Relaxed structures: MgTiO3

In MgTiO3, one O atom in 24 was replaced by H or Br. All runs used one cell of 40 atoms, in which the atoms and the lattice relaxed.

H substituting for O in MgTiO3 (R3c), 1 in 24, spin-polarized, relaxed in HSE06:
40
Lattice="-5.085 -2.9426 4.5861 -0.0014 -5.851 -4.5657 5.0459 -2.9184 4.5582" pbc="T T T"
O 0.625 -7.37 -1.453
O 0.944 -4.506 -1.489
O -1.653 -5.679 -1.445
Ti 0.019 -5.81 -0.676
Mg -5.07 -8.796 0.026
O -3.213 -8.949 0.788
O 1.857 -8.835 0.815
H -0.86 -7.16 0.769
O 4.135 -7.117 0.798
O -3.561 -5.972 0.785
O 1.488 -6.006 0.798
O -0.677 -4.503 0.832
O 1.61 -2.777 0.82
O -0.996 -1.619 0.802
Ti 2.506 -7.314 1.622
Ti -0.008 -2.945 1.627
Ti -2.588 -7.294 1.717
Mg -2.538 -1.472 2.294
Mg -0.023 -5.811 2.363
O 0.623 -10.301 3.095
O -1.661 -8.584 3.088
O 0.947 -7.449 3.065
O -1.886 -5.894 3.138
O 3.159 -5.909 3.079
O -4.204 -4.206 3.085
O 0.888 -4.185 3.099
O -1.549 -3.058 3.102
O 3.501 -3.059 3.089
Ti -0.003 -8.784 3.915
Ti 2.545 -4.384 3.911
Ti -2.576 -4.345 3.948
Mg 0.005 -2.977 4.536
Mg -2.542 -7.313 4.578
Mg 2.495 -7.318 4.568
O -0.692 -7.369 5.38
O 1.614 -5.659 5.37
O -0.993 -4.532 5.392
Ti -0.016 -5.859 6.199
Mg -0.054 -8.757 6.824
Mg -2.566 -4.394 6.848

H substituting for O in MgTiO3 (R3c), 1 in 24, spin-polarized, relaxed in PBEsol:
40
Lattice="-5.0804 -2.9395 4.5711 0.0038 -5.8503 -4.5485 5.0702 -2.9379 4.5606" pbc="T T T"
Mg -2.53 -7.327 -2.247
O 0.644 -7.38 -1.451
O 0.978 -4.496 -1.499
O -1.667 -5.673 -1.445
Ti 0.016 -5.824 -0.642
Mg -5.061 -8.784 0.022
Mg 2.553 -4.407 0.034
O -3.161 -8.864 0.813
O 1.877 -8.864 0.818
H -0.894 -7.137 0.781
O 4.17 -7.124 0.805
O -3.54 -5.977 0.794
O 1.499 -6.025 0.805
O -0.654 -4.498 0.819
O 1.646 -2.749 0.804
O -0.984 -1.607 0.801
Ti 2.531 -7.344 1.65
Ti -0.001 -2.932 1.635
Ti -2.661 -7.321 1.756
Mg 0.016 -5.832 2.342
O 0.652 -10.331 3.1
O -1.639 -8.586 3.076
O 0.974 -7.457 3.073
O -1.876 -5.934 3.076
O 3.183 -5.925 3.087
O -4.185 -4.206 3.09
O 0.909 -4.194 3.086
O -1.528 -3.074 3.091
O 3.532 -3.074 3.085
Ti 0.013 -8.798 3.931
Ti -2.549 -4.397 3.929
Ti 2.555 -4.395 3.919
Mg 0.016 -2.974 4.536
Mg 2.529 -7.337 4.568
O -0.663 -7.384 5.378
O 1.648 -5.676 5.369
O -0.984 -4.543 5.365
Ti 0.011 -5.859 6.198
Mg -0.041 -8.764 6.83
Mg -2.536 -4.41 6.851

H substituting for O in MgTiO3 (R3c), 1 in 24, spin-polarized, relaxed in r2SCAN:
40
Lattice="-5.0843 -2.9429 4.5951 0.0077 -5.8532 -4.5656 5.0624 -2.9391 4.5731" pbc="T T T"
O 0.652 -7.386 -1.451
O 0.962 -4.497 -1.498
O -1.668 -5.683 -1.446
Ti 0.021 -5.822 -0.662
Mg -5.056 -8.792 0.025
O -3.182 -8.907 0.831
O 1.866 -8.864 0.826
H -0.878 -7.156 0.773
O 4.169 -7.144 0.817
O 1.503 -6.015 0.814
O -3.556 -5.948 0.807
O -0.67 -4.506 0.833
O 1.642 -2.774 0.816
O -0.982 -1.605 0.812
Ti 2.529 -7.341 1.643
Ti 0.001 -2.941 1.631
Ti -2.635 -7.323 1.743
Mg 0.004 -5.834 2.345
Mg -2.536 -1.476 2.298
O 0.66 -10.333 3.121
O -1.65 -8.615 3.12
O 0.961 -7.452 3.084
O -1.873 -5.926 3.112
O 3.189 -5.928 3.102
O -4.197 -4.215 3.113
O 0.895 -4.206 3.106
O -1.542 -3.065 3.111
O 3.52 -3.066 3.104
Ti 0.017 -8.801 3.942
Ti -2.555 -4.385 3.945
Ti 2.553 -4.399 3.926
Mg 0.014 -2.978 4.54
Mg -2.532 -7.348 4.596
Mg 2.518 -7.34 4.575
O -0.69 -7.383 5.409
O 1.643 -5.685 5.393
O -0.982 -4.535 5.399
Ti 0.001 -5.867 6.219
Mg -0.04 -8.773 6.843
Mg -2.545 -4.412 6.872

Br substituting for O in MgTiO3 (R3c), 1 in 24, spin-polarized, relaxed in HSE06:
40
Lattice="-5.3525 -3.0494 4.8538 0.0678 -5.8782 -4.6391 4.9873 -2.9148 4.5325" pbc="T T T"
O 0.651 -7.311 -1.64
O -1.695 -5.693 -1.441
O 0.889 -4.381 -1.431
Ti 0.05 -5.841 -0.774
Mg 2.554 -4.399 0.002
Mg -2.651 -4.496 0.105
O 1.844 -8.917 0.799
Br -0.996 -7.412 0.835
O 4.106 -7.184 0.787
O 1.505 -6.023 0.751
O 1.585 -2.786 0.806
O -1.064 -1.652 0.825
O -3.85 -6.01 0.943
O -0.748 -4.483 0.909
O -3.459 -9.015 0.999
Ti 2.499 -7.354 1.577
Ti 0.013 -2.971 1.633
Ti -3.062 -7.487 2.035
Mg -2.659 -1.515 2.413
Mg -0.156 -5.8 2.517
O 3.078 -5.92 3.068
O 0.845 -4.216 3.111
O 3.461 -3.066 3.086
O 0.428 -10.364 3.177
O 0.781 -7.485 3.209
O -1.736 -3.218 3.232
O -2.14 -5.978 3.295
O -4.443 -4.267 3.317
O -1.942 -8.715 3.383
Ti 2.584 -4.389 3.923
Ti -0.161 -8.814 4.041
Ti -2.746 -4.438 4.104
Mg -0.29 -11.816 4.72
Mg -0.002 -3.487 4.668
O 1.36 -5.704 5.484
O -0.962 -7.43 5.598
O -1.292 -4.683 5.573
Ti -0.19 -5.971 6.4
Mg -0.405 -8.812 7.001
Mg -2.815 -4.49 7.088

Br substituting for O in MgTiO3 (R3c), 1 in 24, spin-polarized, relaxed in PBEsol:
40
Lattice="-5.3222 -3.0179 4.7933 0.0601 -5.9014 -4.6419 5.0127 -2.9079 4.5206" pbc="T T T"
Mg -2.585 -7.402 -2.244
O 0.65 -7.381 -1.619
O -1.712 -5.702 -1.464
O 0.914 -4.385 -1.455
Ti 0.049 -5.875 -0.752
Mg 2.56 -4.406 0.027
Mg -2.628 -4.487 0.065
O 4.145 -7.15 0.734
O 1.863 -8.922 0.751
Br -1.002 -7.428 0.844
O 1.503 -6.029 0.755
O 1.615 -2.749 0.766
O -1.043 -1.627 0.814
O -3.767 -6.051 0.933
O -0.726 -4.487 0.865
O -3.466 -8.965 0.987
Ti 2.525 -7.376 1.566
Ti 0.014 -2.957 1.613
Ti -3.101 -7.459 1.988
Mg 4.941 -5.745 2.172
Mg -0.086 -5.804 2.462
O 0.892 -4.214 3.047
O 3.49 -3.068 3.045
O 0.452 -10.366 3.125
O 3.102 -5.938 3.055
O 0.811 -7.496 3.18
O -2.094 -5.974 3.228
O -1.687 -3.195 3.176
O -1.937 -8.671 3.281
O -4.406 -4.243 3.266
Ti 2.595 -4.393 3.913
Ti -0.172 -8.815 3.999
Ti -2.707 -4.456 4.045
Mg -0.257 -11.798 4.633
Mg 0.022 -3.401 4.552
O 1.428 -5.677 5.419
O -0.887 -7.42 5.515
O -1.251 -4.636 5.501
Ti -0.146 -5.92 6.337
Mg -2.785 -4.469 7.029

Br substituting for O in MgTiO3 (R3c), 1 in 24, spin-polarized, relaxed in r2SCAN:
40
Lattice="-5.3439 -3.027 4.8338 0.0679 -5.9021 -4.6619 5.0041 -2.9083 4.5318" pbc="T T T"
Mg -2.591 -7.404 -2.254
O 0.663 -7.399 -1.623
O -1.74 -5.699 -1.472
O 0.912 -4.396 -1.474
Ti 0.057 -5.884 -0.754
Mg 2.553 -4.42 0.007
Mg -2.637 -4.496 0.063
O 4.147 -7.171 0.74
O 1.846 -8.934 0.753
Br -1.019 -7.427 0.845
O 1.51 -6.024 0.778
O 1.616 -2.769 0.774
O -1.044 -1.622 0.823
O -0.737 -4.481 0.879
O -3.485 -8.988 1.015
O -3.802 -6.029 0.951
Ti 2.535 -7.394 1.565
Ti 0.017 -2.956 1.61
Ti -3.112 -7.467 2.014
Mg 4.944 -5.752 2.158
Mg -0.092 -5.807 2.458
O 3.11 -5.928 3.072
O 0.871 -4.228 3.078
O 3.476 -3.057 3.067
O 0.449 -10.372 3.151
O 0.779 -7.486 3.214
O -1.716 -3.195 3.205
O -1.957 -8.697 3.33
O -2.107 -5.975 3.259
O -4.431 -4.257 3.303
Ti 2.588 -4.388 3.917
Ti -0.177 -8.82 4.022
Ti -2.722 -4.457 4.071
Mg 0.001 -3.388 4.562
O 1.413 -5.704 5.467
O -1.257 -4.635 5.536
O -0.935 -7.421 5.568
Ti -0.164 -5.932 6.363
Mg -2.809 -4.474 7.068
Mg -0.336 -5.906 9.319
